Relaxed point defects in CdInAsS (Pmn21)

Each is one defect in a periodic cell, named by the atoms that it adds and removes. Nearby atoms may have rearranged, and its site needn't be the most stable one. Unless it was free, the lattice is the bulk crystal's, which may come from another functional.

S in place of one Cd atom (As12Cd11In12S13, charge +2), loosely relaxed in r2SCAN:
48
Lattice="0 8.4563 -5.9959 0 8.4563 5.9959 12.7538 0 0" pbc="T T T"
S 2.089 9.572 -4.543
S 6.343 9.479 -4.398
S 10.544 9.517 -4.394
In 10.573 11.634 -3.05
In 2.098 11.686 -3.062
In 6.357 11.654 -3.068
Cd 2.079 7.414 -2.957
Cd 6.359 7.386 -2.906
Cd 10.609 7.426 -2.913
As 4.221 11.514 -1.562
As 12.722 11.569 -1.577
As 4.304 3.106 -1.511
As 8.467 3.077 -1.48
S 4.204 7.443 -1.474
As 8.468 11.539 -1.526
As 0.09 3.026 -1.409
S 8.486 7.427 -1.441
S 12.747 7.407 -1.43
S 0.126 1.302 -0.092
In 4.291 5.307 -0.105
In 8.471 5.292 -0.09
In 4.258 13.673 -0.078
In 12.742 13.703 -0.067
In 8.523 13.679 -0.03
Cd 4.306 1.021 0.055
Cd 8.457 1.01 0.134
In 0.007 5.42 0.138
Cd 0.007 9.531 0.068
Cd 4.275 9.484 0.092
Cd 8.469 9.488 0.095
As 6.369 13.797 1.445
As 10.571 5.35 1.474
As 2.199 5.374 1.459
As 6.377 5.361 1.45
As 2.104 13.794 1.454
As 10.673 13.772 1.521
S 2.119 9.477 1.567
S 6.37 9.46 1.599
S 10.638 9.462 1.564
In 2.302 11.616 2.865
In 6.396 11.641 2.896
In 10.497 11.568 2.918
Cd 2.153 7.414 3.115
Cd 6.4 7.371 3.12
Cd 10.597 7.411 3.123
S 0.004 7.416 4.519
S 4.258 7.386 4.583
S 8.511 7.391 4.616

S in place of one Cd atom (As12Cd11In12S13, charge +1, atomic moments summing to 0.6 μB), loosely relaxed in r2SCAN:
48
Lattice="0 8.4563 -5.9959 0 8.4563 5.9959 12.7538 0 0" pbc="T T T"
S 2.07 9.782 -4.696
S 10.453 9.418 -4.367
S 6.285 9.485 -4.384
In 10.546 11.538 -3.086
In 6.353 11.666 -3.053
In 2.07 11.832 -3.004
Cd 2.029 7.347 -2.939
Cd 6.341 7.385 -2.892
Cd 10.546 7.375 -2.905
As 4.337 3.177 -1.584
As 4.215 11.544 -1.554
As 12.686 11.523 -1.574
As 8.493 3.019 -1.494
As 0.202 3.149 -1.455
S 4.168 7.463 -1.482
As 8.464 11.536 -1.517
S 8.447 7.385 -1.4
S 12.713 7.419 -1.431
Cd 4.389 1.076 -0.078
In 8.487 5.22 -0.089
In 4.276 5.316 -0.088
In 4.285 13.707 -0.073
In 12.685 13.686 -0.094
In 8.556 13.656 -0.003
S 0.355 1.446 0.098
In -0.001 5.364 0.077
Cd 0.011 9.513 0.098
Cd 4.25 9.507 0.099
Cd 8.49 9.483 0.101
Cd 8.42 0.972 0.154
As 6.38 5.349 1.439
As 2.098 13.828 1.375
As 6.395 13.82 1.446
As 10.579 5.279 1.464
As 2.177 5.459 1.454
S 10.64 9.422 1.585
S 2.126 9.51 1.589
S 6.364 9.464 1.585
As 10.677 13.689 1.576
In 2.283 11.686 2.856
In 6.455 11.652 2.88
In 10.632 11.489 3.036
Cd 10.591 7.325 3.102
Cd 6.418 7.364 3.097
Cd 2.081 7.449 3.158
S 12.705 7.324 4.515
S 4.262 7.399 4.55
S 8.503 7.356 4.616

S in place of one In atom (As12Cd12In11S13, charge +1), relaxed in r2SCAN:
48
Lattice="0 8.4563 -5.9959 0 8.4563 5.9959 12.7538 0 0" pbc="T T T"
S 6.372 9.449 -4.454
S 2.188 9.457 -4.458
S 10.556 9.467 -4.462
In 6.377 11.609 -3.092
In 2.09 11.52 -3.013
In 10.666 11.532 -3.017
Cd 2.085 7.428 -2.852
Cd 6.376 7.397 -2.873
Cd 10.66 7.438 -2.859
As 4.283 3.084 -1.558
As 8.459 3.086 -1.562
As 4.251 11.559 -1.565
As 8.505 11.562 -1.567
S 12.747 7.71 -1.54
As 0 11.614 -1.492
S 4.24 7.441 -1.392
S 8.511 7.446 -1.392
As 12.748 3.118 -1.307
In 4.245 5.253 -0.128
In 8.516 5.253 -0.133
In 4.23 13.712 -0.075
In 8.526 13.712 -0.075
Cd 4.274 0.992 0.019
Cd 8.467 0.995 0.018
In 0.003 13.763 -0.036
S 0.011 5.058 0.054
Cd 4.216 9.542 0.13
Cd 8.54 9.547 0.131
Cd 12.748 9.559 0.119
Cd 12.749 0.954 0.235
As 1.972 5.196 1.404
As 10.793 5.204 1.393
As 6.38 5.336 1.449
As 6.377 13.86 1.41
As 2.124 13.858 1.475
As 10.631 13.866 1.471
S 6.377 9.501 1.566
S 2.084 9.572 1.65
S 10.665 9.578 1.658
In 6.37 11.693 2.864
Cd 2.039 7.395 2.998
Cd 10.72 7.394 2.997
In 2.129 11.754 3.009
In 10.615 11.767 3.009
Cd 6.382 7.396 3.07
S 4.193 7.365 4.468
S 8.567 7.366 4.471
S 0.002 7.454 4.564

S in place of one In atom (As12Cd12In11S13, charge +2, atomic moments summing to 0.6 μB), relaxed in r2SCAN:
48
Lattice="0 8.4563 -5.9959 0 8.4563 5.9959 12.7538 0 0" pbc="T T T"
S 10.581 9.448 -4.45
S 2.165 9.446 -4.448
S 6.371 9.447 -4.448
In 6.375 11.607 -3.1
In 2.109 11.529 -3.044
In 10.645 11.528 -3.042
Cd 2.111 7.405 -2.858
Cd 6.38 7.401 -2.872
Cd 10.645 7.412 -2.856
As 4.249 11.574 -1.576
As 8.503 11.575 -1.578
As 4.294 3.069 -1.539
As 8.446 3.067 -1.541
S 0.002 7.675 -1.471
As 0.001 11.584 -1.538
S 4.242 7.443 -1.39
S 8.519 7.445 -1.385
As 12.749 3.156 -1.328
In 8.489 5.248 -0.139
In 4.272 5.25 -0.14
In 4.245 13.722 -0.08
In 8.509 13.722 -0.081
Cd 4.274 0.975 0.036
Cd 8.467 0.976 0.04
S 0.005 5.065 0.041
In -0.001 13.733 -0.018
Cd 4.223 9.548 0.117
Cd 8.53 9.552 0.12
Cd 12.75 0.956 0.211
Cd 12.749 9.578 0.171
As 1.962 5.235 1.373
As 10.803 5.233 1.373
As 6.377 13.858 1.42
As 6.379 5.344 1.461
As 2.129 13.849 1.466
As 10.623 13.854 1.468
S 6.376 9.509 1.554
S 2.093 9.584 1.651
S 10.657 9.586 1.657
In 6.37 11.687 2.865
Cd 2.043 7.416 3.016
Cd 10.712 7.415 3.015
In 2.169 11.761 3.009
In 10.573 11.766 3.011
Cd 6.38 7.415 3.067
S 4.195 7.368 4.469
S 8.562 7.37 4.471
S 0.001 7.428 4.57

As in place of one Cd atom (As13Cd11In12S12, charge +3), loosely relaxed in r2SCAN:
48
Lattice="0 8.4563 -5.9959 0 8.4563 5.9959 12.7538 0 0" pbc="T T T"
S 1.838 9.522 -4.615
S 10.894 9.521 -4.603
S 6.374 9.457 -4.412
In 6.371 11.666 -3.136
In 2.094 11.751 -3.047
In 10.639 11.75 -3.043
Cd 2.085 7.328 -2.887
Cd 6.381 7.346 -2.934
Cd 10.674 7.335 -2.893
As 4.251 11.47 -1.613
As 8.486 11.47 -1.606
As 4.28 3.125 -1.491
As 8.467 3.123 -1.485
As 12.746 3.094 -1.498
S 4.231 7.445 -1.487
S 8.527 7.443 -1.486
As 12.744 11.59 -1.538
S 0.001 7.419 -1.413
In 4.277 5.328 -0.081
In 8.489 5.327 -0.077
In 4.265 13.606 -0.092
In 8.492 13.609 -0.093
Cd 4.346 1.026 0.018
Cd 8.408 1.023 0.025
As 12.745 1.124 0.041
In 0.002 5.34 0.077
Cd 4.278 9.477 0.096
Cd 8.46 9.473 0.097
Cd 12.744 9.524 0.101
In 0.001 13.658 0.064
As 6.38 5.398 1.441
As 6.377 13.756 1.426
As 2.16 5.422 1.474
As 10.601 5.427 1.482
As 2.15 13.758 1.491
As 10.603 13.761 1.488
S 2.12 9.488 1.562
S 6.369 9.467 1.602
S 10.619 9.488 1.565
In 6.376 11.632 2.93
In 2.227 11.575 2.955
In 10.512 11.579 2.951
Cd 6.378 7.387 3.126
Cd 2.217 7.466 3.107
Cd 10.552 7.471 3.121
S 4.25 7.365 4.623
S 8.505 7.365 4.62
S 0.003 7.677 4.751

Cd in place of one S atom (As12Cd13In12S11, charge +4), relaxed in r2SCAN:
48
Lattice="0 8.4563 -5.9959 0 8.4563 5.9959 12.7538 0 0" pbc="T T T"
S 2.148 9.491 -4.37
S 6.374 9.46 -4.383
S 10.6 9.47 -4.375
In 6.371 11.625 -3.092
In 2.224 11.629 -2.985
In 10.519 11.605 -2.988
Cd 2.159 7.407 -2.868
Cd 6.386 7.396 -2.871
Cd 10.606 7.387 -2.867
As 12.75 3.195 -1.569
As 12.747 11.568 -1.65
As 4.332 3.034 -1.516
As 8.407 3.013 -1.525
S 0.005 7.322 -1.467
As 4.305 11.533 -1.498
As 8.437 11.521 -1.5
S 4.255 7.383 -1.415
S 8.512 7.37 -1.409
Cd 0.004 9.466 -0.166
In 4.35 5.215 -0.116
In 8.411 5.192 -0.124
In 4.319 13.675 -0.058
In 8.447 13.66 -0.058
Cd 8.344 9.446 0.028
Cd 4.406 9.457 0.026
In 0.006 5.407 0.132
Cd 8.473 1.038 0.163
Cd 4.27 1.052 0.164
In 0.003 13.292 0.224
Cd 12.75 1.525 0.462
As 2.214 5.236 1.415
As 10.545 5.204 1.402
As 2.176 13.894 1.418
As 10.581 13.867 1.427
As 6.383 5.355 1.493
As 6.382 13.822 1.493
S 6.374 9.408 1.631
S 2.082 9.526 1.586
S 10.698 9.491 1.605
Cd 2.764 7.329 2.74
Cd 9.99 7.289 2.732
In 6.368 11.627 2.865
In 2.284 11.834 2.995
In 10.462 11.797 2.991
Cd 0.021 9.41 3.078
Cd 6.381 7.35 3.177
S 4.3 7.422 4.662
S 8.465 7.404 4.661

Cd in place of one S atom (As12Cd13In12S11, charge -2), loosely relaxed in r2SCAN:
48
Lattice="0 8.4563 -5.9959 0 8.4563 5.9959 12.7538 0 0" pbc="T T T"
S 2.166 9.477 -4.389
S 6.355 9.502 -4.398
S 10.55 9.463 -4.364
Cd 2.117 7.241 -2.987
Cd 10.652 7.217 -2.981
In 2.117 11.661 -3.043
In 6.389 11.663 -3.028
In 10.651 11.662 -3.034
Cd 6.38 7.366 -2.92
As 4.189 3.086 -1.613
As 8.528 3.077 -1.586
As 12.746 3.238 -1.532
S 4.237 7.392 -1.461
S 8.526 7.39 -1.462
S 0.006 7.549 -1.474
As 0.012 11.578 -1.527
As 4.259 11.59 -1.537
As 8.514 11.592 -1.522
In 12.739 14.248 -0.936
In 4.229 5.22 -0.101
In 8.545 5.225 -0.096
In 0.013 5.431 -0.072
Cd 4.24 1.063 0.047
Cd 4.223 9.507 0.048
In 4.204 13.701 0.042
Cd 8.473 1.066 0.082
Cd 8.592 9.497 0.055
Cd 0 9.562 0.132
In 8.548 13.7 0.064
Cd 12.722 1.488 0.438
As 1.891 13.797 1.238
As 10.859 13.753 1.27
As 6.388 5.294 1.377
As 2.158 5.383 1.464
As 10.618 5.383 1.464
S 6.399 9.453 1.507
As 6.369 13.738 1.506
S 2.164 9.43 1.579
S 10.623 9.385 1.633
In 2.081 11.685 2.81
In 10.638 11.659 2.847
Cd 6.386 7.341 2.988
In 6.366 11.57 2.951
Cd 2.205 7.177 3.44
Cd 10.554 7.136 3.496
Cd 0.012 8.701 3.955
S 4.454 7.373 4.652
S 8.3 7.388 4.675

Cd in place of one S atom (As12Cd13In12S11, charge -4), relaxed in r2SCAN:
48
Lattice="0 8.4563 -5.9959 0 8.4563 5.9959 12.7538 0 0" pbc="T T T"
Cd 0.015 8.757 -5.392
S 6.373 9.5 -4.34
S 2.281 9.483 -4.22
S 10.488 9.505 -4.23
In 2.064 11.692 -3.002
In 6.392 11.695 -3.002
In 10.723 11.712 -3.011
Cd 2.145 7.217 -2.918
Cd 6.376 7.349 -2.893
Cd 10.604 7.259 -2.904
As 4.21 3.017 -1.576
As 8.514 3.019 -1.598
As 4.257 11.649 -1.533
As 8.529 11.667 -1.529
As 12.742 2.85 -1.433
S 4.277 7.353 -1.403
S 8.474 7.383 -1.402
S 0.005 7.573 -1.448
As 0.015 11.834 -1.402
In 12.712 14.634 -0.757
In 0 5.265 -0.264
In 4.228 5.156 -0.072
In 8.529 5.162 -0.107
Cd 4.244 9.544 0.002
Cd 8.529 9.568 0.024
Cd 4.243 1.024 0.125
Cd 8.508 1.064 0.144
Cd 0.002 9.651 0.068
In 4.171 13.699 0.113
In 8.586 13.731 0.105
As 2.111 5.316 1.388
As 6.39 5.306 1.391
As 10.634 5.331 1.365
As 1.895 13.727 1.365
As 10.85 13.761 1.387
S 2.21 9.435 1.495
S 6.379 9.429 1.52
S 10.563 9.438 1.521
As 6.381 13.738 1.519
In 2.036 11.597 2.894
In 10.708 11.616 2.897
In 6.357 11.553 2.956
Cd 6.379 7.331 3.059
Cd 2.15 7.142 3.302
Cd 10.593 7.119 3.315
Cd 0.001 8.69 3.819
S 4.384 7.356 4.659
S 8.357 7.405 4.672

Cd in place of one S atom (As12Cd13In12S11, charge -1, atomic moments summing to 0.5 μB), loosely relaxed in r2SCAN:
48
Lattice="0 8.4563 -5.9959 0 8.4563 5.9959 12.7538 0 0" pbc="T T T"
S 10.578 9.447 -4.396
S 2.162 9.469 -4.405
S 6.361 9.496 -4.406
Cd 10.638 7.243 -2.965
Cd 2.118 7.262 -2.98
In 2.111 11.615 -3.017
In 10.651 11.606 -3.019
In 6.388 11.65 -3.028
Cd 6.378 7.375 -2.909
As 4.19 3.11 -1.602
As 8.523 3.092 -1.574
As 12.746 3.263 -1.553
S 4.232 7.395 -1.451
S 0.004 7.53 -1.465
As 0.004 11.548 -1.508
As 4.26 11.586 -1.532
As 8.51 11.569 -1.515
S 8.523 7.397 -1.444
In 12.701 14.166 -0.789
In 4.249 5.238 -0.079
In 8.521 5.24 -0.079
In 0.01 5.433 -0.065
In 4.214 13.703 0.032
In 8.538 13.694 0.045
Cd 4.25 1.085 0.054
Cd 8.478 1.07 0.082
Cd 4.255 9.506 0.053
Cd 8.558 9.491 0.085
Cd 12.748 9.54 0.138
Cd 12.741 1.482 0.389
As 1.911 13.816 1.243
As 10.82 13.766 1.296
As 6.388 5.312 1.419
As 2.143 5.323 1.468
As 10.628 5.313 1.46
As 6.371 13.763 1.495
S 2.173 9.446 1.574
S 6.393 9.461 1.551
S 10.626 9.382 1.654
In 2.093 11.704 2.807
In 10.621 11.669 2.855
Cd 6.387 7.357 3.041
In 6.364 11.604 2.957
Cd 2.226 7.201 3.292
Cd 10.574 7.11 3.375
Cd 0.025 8.786 3.816
S 4.38 7.392 4.641
S 8.385 7.392 4.655

Cd in place of one S atom (As12Cd13In12S11, charge -3, atomic moments summing to 0.5 μB), loosely relaxed in r2SCAN:
48
Lattice="0 8.4563 -5.9959 0 8.4563 5.9959 12.7538 0 0" pbc="T T T"
Cd 12.62 8.903 -5.466
S 6.365 9.494 -4.359
S 2.204 9.452 -4.27
S 10.454 9.531 -4.18
In 2.055 11.645 -3.014
In 6.365 11.685 -3.024
Cd 2.156 7.255 -2.884
Cd 10.614 7.27 -2.893
Cd 6.377 7.354 -2.898
In 10.707 11.734 -2.943
As 4.239 3.001 -1.572
As 8.537 3.042 -1.594
As 4.241 11.607 -1.533
As 8.488 11.683 -1.533
As 12.722 2.81 -1.434
S 4.29 7.367 -1.393
S 8.479 7.372 -1.405
S 0.007 7.529 -1.421
As 0.033 11.884 -1.384
In 0.229 14.627 -0.502
In 0.004 5.23 -0.224
In 4.258 5.158 -0.101
In 8.517 5.173 -0.086
Cd 4.246 9.531 0.047
Cd 8.453 9.568 -0.024
Cd 0.018 9.66 0.04
Cd 4.221 1.01 0.135
Cd 8.509 1.081 0.141
In 4.224 13.67 0.094
In 8.608 13.741 0.092
As 2.137 5.248 1.356
As 6.382 5.317 1.406
As 10.634 5.317 1.393
S 10.524 9.52 1.427
As 10.877 13.801 1.369
S 2.184 9.392 1.529
S 6.376 9.422 1.547
As 2.018 13.704 1.467
As 6.414 13.743 1.515
In 2.05 11.536 2.938
In 10.708 11.64 2.874
In 6.381 11.56 2.954
Cd 6.367 7.328 3.091
Cd 10.455 7.322 3.063
Cd 2.148 7.052 3.246
Cd 12.716 8.574 3.77
S 4.349 7.341 4.657
S 8.404 7.418 4.654

Cd in place of one As atom (As11Cd13In12S12, charge +1), relaxed in r2SCAN:
48
Lattice="0 8.4563 -5.9959 0 8.4563 5.9959 12.7538 0 0" pbc="T T T"
S 2.236 9.275 -4.588
S 6.419 9.482 -4.428
S 10.692 9.705 -4.284
In 2.304 11.245 -3.06
In 6.412 11.66 -3.118
In 10.397 11.958 -3.057
Cd 2.143 7.235 -3.015
Cd 6.303 7.404 -2.884
Cd 10.585 7.577 -2.822
As 0.003 3.095 -1.573
As 4.239 3.109 -1.573
As 8.51 3.09 -1.564
S 0.038 7.347 -1.468
As 4.379 11.484 -1.53
Cd 0.088 11.588 -1.533
As 8.435 11.626 -1.455
S 4.171 7.343 -1.411
S 8.44 7.474 -1.414
In 8.483 5.271 -0.135
In 4.177 13.667 -0.101
In 12.39 13.909 -0.111
Cd 4.374 1.011 -0.028
In 0.073 5.19 -0.047
In 4.214 5.199 -0.004
In 8.402 13.813 -0.015
Cd 0.01 1.122 0.138
Cd 8.572 1.098 0.143
Cd 4.344 9.438 0.083
Cd 8.514 9.524 0.115
Cd 0.194 9.17 0.226
As 1.942 13.687 1.265
As 6.397 5.363 1.426
As 10.637 5.523 1.364
S 10.74 9.623 1.455
As 6.264 13.836 1.459
As 2.107 5.136 1.592
S 2.242 9.418 1.623
S 6.424 9.486 1.608
As 10.458 13.969 1.581
In 2.116 11.651 2.9
In 6.371 11.675 2.927
In 10.637 11.738 2.931
Cd 10.623 7.542 3.042
Cd 2.138 7.275 3.114
Cd 6.434 7.379 3.09
S 4.293 7.351 4.523
S 12.718 7.557 4.534
S 8.548 7.486 4.581

Cd in place of one As atom (As11Cd13In12S12, charge +5), loosely relaxed in r2SCAN:
48
Lattice="0 8.4563 -5.9959 0 8.4563 5.9959 12.7538 0 0" pbc="T T T"
S 2.075 9.565 -4.389
S 10.655 9.554 -4.396
S 6.372 9.5 -4.338
In 2.673 11.833 -3.385
In 10.073 11.831 -3.392
Cd 12.74 9.347 -3.065
In 6.374 11.654 -3.003
Cd 6.384 7.381 -2.922
Cd 2.373 7.245 -2.848
Cd 10.387 7.221 -2.835
As 12.749 3.216 -1.699
As 4.254 3.137 -1.51
As 8.491 3.138 -1.508
S 4.35 7.447 -1.369
S 8.413 7.448 -1.361
S 0.006 7.476 -1.422
As 4.264 11.534 -1.44
As 8.487 11.536 -1.445
Cd 12.73 1.164 -0.208
In 4.34 5.289 -0.072
In 8.418 5.288 -0.063
In 4.367 13.775 -0.12
In 8.394 13.779 -0.125
Cd 4.457 1.067 0.012
Cd 8.284 1.067 0.011
In 0.008 5.099 0.007
Cd 4.285 9.454 0.164
Cd 8.47 9.462 0.164
In 0.006 14.202 0.371
Cd 12.752 8.98 0.616
As 2.138 5.544 1.397
As 10.625 5.537 1.395
As 2.259 13.786 1.42
As 10.503 13.783 1.415
As 6.376 5.346 1.527
As 6.381 13.8 1.488
S 2.178 9.507 1.633
S 6.377 9.539 1.595
S 10.574 9.507 1.636
In 2.192 11.677 2.944
In 10.553 11.677 2.945
Cd 6.38 7.449 3.038
In 6.373 11.658 2.963
Cd 10.548 7.443 3.198
Cd 2.215 7.451 3.203
S 0.003 7.421 4.54
S 4.312 7.456 4.582
S 8.45 7.458 4.577

Cd in place of one As atom (As11Cd13In12S12, charge -1), relaxed in r2SCAN:
48
Lattice="0 8.4563 -5.9959 0 8.4563 5.9959 12.7538 0 0" pbc="T T T"
S 10.545 9.447 -4.463
S 6.371 9.507 -4.457
S 2.199 9.482 -4.448
In 6.365 11.699 -3.154
Cd 2.168 7.409 -2.902
Cd 6.389 7.444 -2.867
Cd 10.601 7.36 -2.933
In 2.297 11.532 -2.862
In 10.444 11.48 -2.871
As 4.221 3.128 -1.593
As 8.528 3.128 -1.593
As 12.75 3.089 -1.548
S 0.001 7.244 -1.453
Cd 12.742 11.471 -1.545
As 4.433 11.594 -1.463
As 8.305 11.581 -1.471
S 8.521 7.444 -1.394
S 4.26 7.454 -1.391
In 0.056 13.881 -0.375
In 4.198 5.259 -0.069
In 8.57 5.256 -0.064
Cd 4.258 1.057 0.015
Cd 8.477 1.059 0.011
In 0.002 5.16 0.015
In 8.545 13.741 -0.017
In 4.246 13.756 -0.003
Cd 12.714 9.239 0.066
Cd 4.28 9.537 0.127
Cd 8.45 9.526 0.124
Cd 0 1.143 0.202
As 6.381 5.378 1.369
As 10.74 13.837 1.374
As 2.063 13.877 1.414
As 2.137 5.246 1.537
S 2.095 9.527 1.52
As 6.4 13.883 1.475
As 10.627 5.217 1.552
S 10.616 9.493 1.552
S 6.365 9.492 1.654
In 2.083 11.717 2.887
In 6.374 11.714 2.935
In 10.664 11.704 2.884
Cd 2.123 7.403 3.02
Cd 10.641 7.367 3.05
Cd 6.377 7.346 3.091
S 4.246 7.408 4.534
S 8.507 7.401 4.538
S 0.012 7.691 4.493

Cd in place of one As atom (As11Cd13In12S12, charge -3), loosely relaxed in r2SCAN:
48
Lattice="0 8.4563 -5.9959 0 8.4563 5.9959 12.7538 0 0" pbc="T T T"
S 10.551 9.386 -4.583
S 2.19 9.438 -4.546
S 6.376 9.544 -4.448
In 10.816 11.556 -3.152
In 1.919 11.66 -3.16
Cd 6.393 7.424 -2.985
Cd 10.626 7.439 -2.875
In 6.362 11.678 -2.946
Cd 2.14 7.495 -2.845
As 12.751 3.101 -1.55
As 8.495 3.153 -1.552
As 4.141 11.591 -1.627
As 8.585 11.589 -1.631
As 4.263 3.139 -1.549
S 4.325 7.515 -1.436
S 8.459 7.495 -1.433
S 12.751 7.462 -1.402
Cd 0.002 11.272 -1.387
In 0.061 13.623 -0.159
In 4.28 5.327 -0.112
In 8.504 5.324 -0.086
In 12.751 5.298 -0.129
Cd 4.288 1.043 0.021
Cd 8.444 1.048 -0.004
In 4.212 13.658 -0.03
In 8.568 13.651 -0.035
Cd 0.005 1.045 0.074
Cd 4.221 9.624 0.082
Cd 8.513 9.618 0.075
Cd 12.703 9.442 0.427
As 6.381 5.321 1.425
As 10.616 5.333 1.393
As 2.158 5.386 1.351
As 6.393 13.799 1.421
As 2.123 13.905 1.527
As 10.683 13.868 1.48
S 6.365 9.519 1.573
S 2.254 9.448 1.746
S 10.452 9.413 1.778
In 2.124 11.702 2.93
In 6.377 11.677 2.937
In 10.63 11.692 2.919
Cd 6.37 7.369 3.024
Cd 2.144 7.301 3.13
Cd 10.619 7.258 3.157
S 4.301 7.364 4.572
S 8.444 7.352 4.569
S 0.012 7.46 4.554

Cd in place of one As atom (As11Cd13In12S12, charge +4, atomic moments summing to 0.5 μB), loosely relaxed in r2SCAN:
48
Lattice="0 8.4563 -5.9959 0 8.4563 5.9959 12.7538 0 0" pbc="T T T"
S 2.058 9.491 -4.413
S 6.374 9.472 -4.366
S 10.693 9.491 -4.397
In 2.466 11.763 -3.29
In 10.252 11.771 -3.307
In 6.366 11.646 -3.073
Cd 2.294 7.308 -2.897
Cd 10.463 7.299 -2.887
Cd 6.376 7.366 -2.902
Cd 0.002 9.951 -2.707
As 12.75 3.176 -1.642
As 4.256 3.104 -1.516
As 8.489 3.101 -1.514
S 0.001 7.53 -1.511
As 4.261 11.529 -1.486
As 8.475 11.531 -1.491
S 4.297 7.417 -1.39
S 8.454 7.416 -1.389
Cd 12.743 1.132 -0.088
In 0.012 5.209 -0.075
In 4.311 5.256 -0.067
In 8.446 5.256 -0.068
In 4.343 13.749 -0.124
In 8.413 13.75 -0.125
Cd 4.361 1.054 0.068
Cd 8.391 1.052 0.073
Cd 4.292 9.458 0.124
Cd 8.467 9.461 0.118
In -0.001 14.184 0.34
Cd 0.002 9.042 0.529
As 2.12 5.488 1.411
As 10.644 5.488 1.399
As 2.244 13.768 1.43
As 10.511 13.767 1.432
As 6.378 5.36 1.498
As 6.379 13.791 1.473
S 2.175 9.5 1.609
S 6.38 9.514 1.582
S 10.58 9.501 1.605
In 6.373 11.643 2.95
In 2.171 11.657 2.958
In 10.574 11.655 2.959
Cd 6.386 7.438 3.063
Cd 2.206 7.434 3.17
Cd 10.559 7.429 3.161
S 0.002 7.436 4.535
S 4.296 7.444 4.583
S 8.473 7.447 4.583

Cd in place of one As atom (As11Cd13In12S12, charge -2, atomic moments summing to 0.5 μB), relaxed in r2SCAN:
48
Lattice="0 8.4563 -5.9959 0 8.4563 5.9959 12.7538 0 0" pbc="T T T"
S 10.556 9.328 -4.623
S 2.191 9.473 -4.527
S 6.388 9.531 -4.435
In 10.725 11.416 -3.157
In 1.955 11.712 -3.172
Cd 6.415 7.414 -2.962
In 6.347 11.677 -2.975
Cd 10.604 7.422 -2.869
Cd 2.163 7.54 -2.827
As 0.003 3.11 -1.551
As 4.265 3.119 -1.555
As 8.489 3.149 -1.554
As 4.146 11.605 -1.622
As 8.543 11.568 -1.618
S 4.34 7.517 -1.428
S 8.478 7.462 -1.398
S 12.743 7.481 -1.402
Cd 12.731 11.392 -1.433
In 0.008 5.293 -0.1
In 4.29 5.313 -0.129
In 4.242 13.692 -0.06
In 8.573 13.662 -0.057
Cd 0.036 1.023 0.05
Cd 4.299 1.045 0.048
Cd 8.428 1.039 -0.02
In 8.523 5.288 -0.042
In 0.124 13.627 0.004
Cd 4.227 9.623 0.074
Cd 8.478 9.593 0.078
Cd 12.598 9.422 0.366
As 2.177 5.425 1.338
As 6.377 5.325 1.428
As 10.647 5.261 1.446
As 6.409 13.816 1.41
As 10.669 13.857 1.49
S 2.145 9.504 1.635
S 6.348 9.523 1.578
As 2.208 13.934 1.574
S 10.454 9.413 1.763
In 2.13 11.707 2.933
In 6.376 11.691 2.924
In 10.624 11.689 2.937
Cd 6.364 7.375 3.024
Cd 2.135 7.368 3.087
Cd 10.643 7.241 3.158
S 4.278 7.398 4.548
S 8.457 7.354 4.544
S 0.035 7.389 4.577

Cd in place of one In atom (As12Cd13In11S12, charge -1), relaxed in r2SCAN:
48
Lattice="0 8.4563 -5.9959 0 8.4563 5.9959 12.7538 0 0" pbc="T T T"
S 2.128 9.5 -4.422
S 6.376 9.494 -4.407
S 10.622 9.507 -4.422
In 2.12 11.683 -3.071
In 10.625 11.69 -3.072
In 6.373 11.665 -3.048
Cd 2.105 7.402 -2.906
Cd 6.377 7.386 -2.899
Cd 10.651 7.411 -2.907
As 12.749 3.094 -1.555
As 4.238 3.114 -1.548
As 8.506 3.119 -1.548
S 0.002 7.488 -1.469
As 4.244 11.547 -1.538
As 8.502 11.551 -1.538
As 12.749 11.56 -1.542
S 4.254 7.405 -1.424
S 8.503 7.41 -1.426
Cd 0.006 5.282 -0.133
In 0.002 13.713 -0.066
In 4.246 13.704 -0.057
In 8.512 13.708 -0.055
In 4.224 5.252 -0.021
In 8.54 5.258 -0.023
Cd 0 1.07 0.07
Cd 4.249 1.075 0.095
Cd 8.502 1.079 0.094
Cd 4.249 9.495 0.092
Cd 8.495 9.498 0.091
Cd 12.749 9.508 0.09
As 6.381 5.35 1.444
As 2.097 5.352 1.442
As 10.665 5.359 1.441
As 2.125 13.801 1.458
As 6.378 13.803 1.451
As 10.632 13.805 1.46
S 2.133 9.465 1.574
S 6.373 9.484 1.589
S 10.613 9.467 1.572
In 2.093 11.627 2.937
In 10.652 11.628 2.936
In 6.371 11.654 2.952
Cd 2.142 7.352 3.089
Cd 6.378 7.378 3.096
Cd 10.614 7.359 3.092
S 0.002 7.414 4.574
S 4.265 7.423 4.595
S 8.492 7.426 4.595

In in place of one S atom (As12Cd12In13S11, charge +3), relaxed in r2SCAN:
48
Lattice="0 8.4563 -5.9959 0 8.4563 5.9959 12.7538 0 0" pbc="T T T"
S 2.135 9.492 -4.38
S 6.369 9.511 -4.379
S 10.603 9.498 -4.379
In 6.372 11.697 -3.111
In 2.228 11.608 -2.985
In 10.511 11.612 -2.979
Cd 2.133 7.416 -2.854
Cd 10.623 7.423 -2.854
Cd 6.375 7.447 -2.849
As 12.752 3.11 -1.608
As 12.747 11.541 -1.573
As 4.287 3.112 -1.5
As 8.47 3.111 -1.49
As 4.323 11.587 -1.513
As 8.416 11.585 -1.509
S 0.001 7.456 -1.419
S 4.241 7.455 -1.389
S 8.514 7.455 -1.391
In 0.003 5.286 -0.165
In 4.339 5.293 -0.092
In 8.431 5.298 -0.09
In 8.459 13.72 -0.051
In 4.311 13.714 -0.042
Cd 0.012 9.473 0.134
Cd 4.309 9.545 0.093
Cd 8.442 9.542 0.095
Cd 4.265 1.105 0.152
Cd 8.468 1.097 0.156
In 0.004 13.388 0.291
Cd 12.745 1.497 0.384
As 2.115 5.286 1.436
As 10.65 5.291 1.444
As 6.382 5.446 1.504
S 10.616 9.587 1.541
As 2.202 13.85 1.493
As 6.386 13.869 1.507
As 10.56 13.855 1.494
S 6.376 9.521 1.623
S 2.148 9.576 1.554
Cd 2.688 7.465 2.77
Cd 10.08 7.484 2.762
In 6.381 11.693 2.94
In 2.201 11.696 2.992
In 10.549 11.698 2.99
Cd 6.374 7.476 3.164
In 0.009 6.062 3.44
S 8.471 7.459 4.646
S 4.289 7.456 4.66
